Relaxed surfaces of ThPd6Na (P4/mmm)

Miller indices refer to the conventional cell with roughly a = 5.8 Å, c = 4.1 Å. A slab's termination, or an adsorbate's site, needn't be the most stable one. Unless it was free, the lattice is the bulk crystal's, which may come from another functional.

A (100) slab (6 Na, 36 Pd and 6 Th atoms), relaxed in r2SCAN:
48
Lattice="5.789 0 0 0 8.181 0 0 0 32.987" pbc="T T F"
Na 2.894 0 7.536
Pd 0 0 8.1
Pd 1.493 2.032 9.323
Pd 4.296 2.032 9.323
Pd 1.493 6.149 9.323
Pd 4.296 6.149 9.323
Th 0 4.091 10.578
Pd 2.894 4.091 10.636
Pd 2.894 0 10.706
Th 0 0 10.845
Pd 1.466 2.09 12.189
Pd 4.323 2.09 12.189
Pd 1.466 6.091 12.189
Pd 4.323 6.091 12.189
Na 2.894 0 13.586
Pd 0 4.091 13.565
Na 2.894 4.091 13.603
Pd 0 0 13.657
Pd 1.475 2.043 15.029
Pd 4.314 2.043 15.029
Pd 1.475 6.138 15.029
Pd 4.314 6.138 15.029
Th 0 0 16.536
Pd 2.894 0 16.492
Th 0 4.091 16.451
Pd 2.894 4.091 16.495
Pd 1.475 2.047 17.958
Pd 4.314 2.047 17.958
Pd 1.475 6.134 17.958
Pd 4.314 6.134 17.958
Pd 0 4.091 19.329
Pd 0 0 19.422
Na 2.894 0 19.384
Na 2.894 4.091 19.401
Pd 1.466 2 20.798
Pd 4.323 2 20.798
Pd 1.466 6.181 20.798
Pd 4.323 6.181 20.798
Th 0 4.091 22.142
Pd 2.894 4.091 22.281
Th 0 0 22.409
Pd 2.894 0 22.351
Pd 1.493 2.058 23.664
Pd 4.296 2.058 23.664
Pd 1.493 6.123 23.664
Pd 4.296 6.123 23.664
Pd 0 4.091 24.887
Na 2.894 4.091 25.451

A (100) slab (3 Na, 18 Pd and 3 Th atoms), relaxed in r2SCAN with the first 12 atoms held:
24
Lattice="4.0905 0 0 0 5.789 0 0 0 31.5599" pbc="T T F"
Pd 2.045 1.467 12.172
Pd 2.045 4.321 12.172
Pd 0 0 13.599
Na 0 2.894 13.599
Pd 2.045 1.467 15.026
Pd 2.045 4.321 15.026
Th 0 0 16.493
Pd 0 2.894 16.493
Pd 2.045 1.467 17.961
Pd 2.045 4.321 17.961
Pd 0 0 19.388
Na 0 2.894 19.388
Na 0 2.894 7.521
Pd 0 0 8.021
Pd 2.045 1.498 9.233
Pd 2.045 4.291 9.233
Pd 0 2.894 10.62
Th 0 0 10.733
Pd 2.045 1.46 20.794
Pd 2.045 4.329 20.794
Th 0 0 22.277
Pd 0 2.894 22.272
Pd 2.045 1.488 23.606
Pd 2.045 4.301 23.606

A (201) slab (5 Na, 30 Pd and 5 Th atoms), relaxed in r2SCAN:
40
Lattice="5.789 0 0 0 10.0221 0 0 0 25.1042" pbc="T T F"
Na 2.894 1.69 7.406
Th 0 6.624 7.823
Pd 1.44 9.096 7.839
Pd 4.349 9.096 7.839
Pd 0 1.692 7.934
Pd 2.894 6.676 7.935
Pd 1.408 4.259 7.958
Pd 4.381 4.259 7.958
Pd 2.894 0.006 10.114
Th 0 0.013 10.185
Pd 1.497 2.511 10.164
Pd 4.292 2.511 10.164
Pd 1.444 7.491 10.215
Pd 4.345 7.491 10.215
Pd 0 5.031 10.27
Na 2.894 5.015 10.259
Pd 1.475 0.808 12.526
Pd 4.314 0.808 12.526
Th 0 3.334 12.552
Pd 2.894 3.334 12.552
Pd 1.475 5.861 12.579
Pd 4.314 5.861 12.579
Pd 0 8.345 12.552
Na 2.894 8.345 12.552
Pd 0 1.637 14.835
Na 2.894 1.654 14.846
Pd 1.497 4.158 14.94
Pd 4.292 4.158 14.94
Th 0 6.656 14.919
Pd 1.444 9.2 14.889
Pd 4.345 9.2 14.889
Pd 2.894 6.662 14.991
Pd 1.408 2.409 17.146
Pd 4.381 2.409 17.146
Pd 0 4.977 17.171
Pd 2.894 10.014 17.17
Th 0 0.044 17.281
Pd 1.44 7.595 17.265
Pd 4.349 7.595 17.265
Na 2.894 4.979 17.698

A (101) slab (8 Na, 48 Pd and 8 Th atoms), relaxed in r2SCAN:
64
Lattice="5.789 0 0 0 14.1767 0 0 0 28.9827" pbc="T T F"
Na 2.894 11.791 7.572
Pd 0 12.148 8.159
Pd 1.485 0.166 8.814
Pd 4.304 0.166 8.814
Pd 1.428 7.19 8.839
Pd 4.361 7.19 8.839
Th 0 2.41 9.429
Th 0 9.481 9.379
Pd 2.894 2.443 9.63
Pd 2.894 9.461 9.562
Pd 1.441 4.755 10.212
Pd 4.348 4.755 10.212
Pd 1.525 11.805 10.317
Pd 4.264 11.805 10.317
Pd 0 7.101 11.224
Na 2.894 7.08 11.228
Pd 0 14.172 11.176
Na 2.894 14.173 11.229
Pd 1.43 2.351 11.985
Pd 4.359 2.351 11.985
Pd 1.44 9.45 11.994
Pd 4.349 9.45 11.994
Th 0 4.739 12.791
Pd 2.894 4.688 12.78
Th 0 11.808 12.816
Pd 2.894 11.812 12.859
Pd 1.457 0.023 13.652
Pd 4.332 0.023 13.652
Pd 1.473 7.099 13.679
Pd 4.316 7.099 13.679
Pd 0 2.375 14.49
Na 2.894 2.359 14.488
Pd 0 9.428 14.493
Na 2.894 9.444 14.495
Pd 1.473 4.704 15.303
Pd 4.316 4.704 15.303
Pd 1.457 11.78 15.33
Pd 4.332 11.78 15.33
Pd 2.894 14.167 16.124
Th 0 7.064 16.192
Pd 2.894 7.114 16.202
Th 0 14.171 16.166
Pd 1.44 2.353 16.989
Pd 4.349 2.353 16.989
Pd 1.43 9.452 16.997
Pd 4.359 9.452 16.997
Pd 0 4.702 17.758
Na 2.894 4.722 17.755
Pd 0 11.807 17.807
Na 2.894 11.806 17.753
Pd 1.525 14.174 18.666
Pd 4.264 14.174 18.666
Pd 1.441 7.048 18.77
Pd 4.348 7.048 18.77
Pd 2.894 2.342 19.421
Pd 2.894 9.359 19.353
Th 0 2.321 19.604
Th 0 9.392 19.554
Pd 1.428 4.612 20.144
Pd 4.361 4.612 20.144
Pd 1.485 11.637 20.169
Pd 4.304 11.637 20.169
Pd 0 13.832 20.824
Na 2.894 0.012 21.41

A (211) slab (10 Na, 60 Pd and 10 Th atoms), relaxed in r2SCAN:
80
Lattice="10.0221 0 0 -3.3439 12.5052 0 0 0 26.5579" pbc="T T F"
Na 1.756 9.885 7.594
Pd 6.798 9.642 8.013
Pd 5.727 2.27 8.497
Pd -0.785 8.457 8.472
Pd 0.743 1.947 8.605
Pd 4.232 8.347 8.571
Th 6.664 7.092 8.915
Th 3.257 0.922 8.984
Pd 8.247 0.964 9.003
Pd 1.718 7.253 8.996
Pd -0.873 5.821 9.498
Pd 4.263 5.789 9.535
Pd -2.493 11.934 9.461
Pd 2.398 12.113 9.461
Na 1.709 4.459 9.625
Pd -0.015 10.762 9.908
Na 4.955 10.761 9.861
Pd 6.693 4.483 9.981
Pd -0.84 3.21 10.489
Pd 2.495 9.489 10.484
Pd 4.137 3.167 10.568
Pd 7.501 9.373 10.622
Pd 1.682 1.824 11.131
Th 0.036 8.032 11.143
Th 6.711 1.778 11.159
Pd 5.027 8.059 11.17
Pd 4.123 0.431 11.649
Pd 9.229 0.424 11.602
Pd 2.539 6.657 11.621
Pd 7.497 6.676 11.663
Pd 0.029 5.327 12.171
Na 5.023 5.357 12.207
Na -1.685 11.611 12.181
Pd 3.345 11.608 12.19
Pd 7.506 4.045 12.749
Pd 2.5 4.056 12.658
Pd 0.811 10.307 12.721
Pd 5.835 10.312 12.694
Th -0.005 2.679 13.279
Pd 5.006 2.679 13.279
Pd -1.677 8.931 13.279
Th 3.334 8.931 13.279
Pd 2.507 1.312 13.809
Pd 5.857 7.555 13.837
Pd 7.512 1.301 13.9
Pd 0.833 7.551 13.864
Na 4.989 0 14.351
Pd 9.983 0.03 14.387
Na -1.669 6.251 14.376
Pd 3.324 6.254 14.368
Pd 5.889 4.926 14.909
Pd -0.828 11.186 14.895
Pd 4.13 11.205 14.937
Pd 0.784 4.933 14.956
Pd 8.331 3.533 15.427
Th 3.302 3.579 15.399
Pd 1.642 9.804 15.388
Th 6.633 9.831 15.415
Pd -0.832 8.489 15.936
Pd 5.875 2.191 15.99
Pd 0.83 2.147 16.068
Pd 4.174 8.373 16.074
Pd 3.319 0.874 16.577
Pd 6.683 7.1 16.65
Na 1.714 7.101 16.697
Na 8.304 0.898 16.933
Pd 2.406 12.074 17.023
Pd 4.271 5.749 17.097
Pd -0.86 5.929 17.097
Pd -2.48 12.042 17.06
Pd 1.765 4.393 17.555
Th 6.755 4.435 17.574
Pd 4.951 10.61 17.562
Th 0.005 10.77 17.643
Pd -0.752 3.41 17.953
Pd 2.437 9.515 17.987
Pd 4.286 3.087 18.061
Pd 7.453 9.405 18.086
Pd -0.129 8.221 18.545
Na 4.913 7.977 18.964
